Relaxed structures from a DFT study of the gas-phase protolysis Pt(MeCp)(CH3)3 + CH3CH(CH3)OH → Pt(CH3CH(CH3)O)(MeCp)(CH3)2 + CH4

They can include metastable forms and fragments. Learned potentials proposed many of the starting structures.

A free molecule (11 C, 20 H, 1 O and 1 Pt atoms, singlet), relaxed in ωB97X-D3(BJ):
33
pbc="F F F"
Pt -0.098 -0.865 -0.003
C -2.004 -0.275 0.421
H -1.962 0.546 1.153
H -2.589 -1.109 0.837
H -2.469 0.089 -0.504
C -1.035 -2.255 -1.174
H -1.696 -1.728 -1.872
H -0.259 -2.786 -1.745
H -1.606 -2.969 -0.563
C 0.322 2.03 -3.077
H -0.725 2.152 -3.398
H 0.83 3.006 -3.153
H 0.811 1.322 -3.763
C 0.367 1.493 -1.647
H 1.437 1.395 -1.356
C -0.298 2.469 -0.673
H 0.189 3.457 -0.707
H -1.362 2.594 -0.932
H -0.244 2.098 0.362
O -0.255 0.23 -1.672
C -0.071 0.036 3.234
H 0.449 -0.093 4.197
H -1.071 -0.411 3.326
H -0.189 1.114 3.052
C 0.711 -0.614 2.134
C 0.616 -2 1.732
H 0.016 -2.762 2.229
C 1.617 -2.231 0.715
H 1.81 -3.182 0.22
C 2.216 -0.999 0.407
H 2.966 -0.823 -0.363
C 1.651 0.007 1.282
H 1.925 1.062 1.301
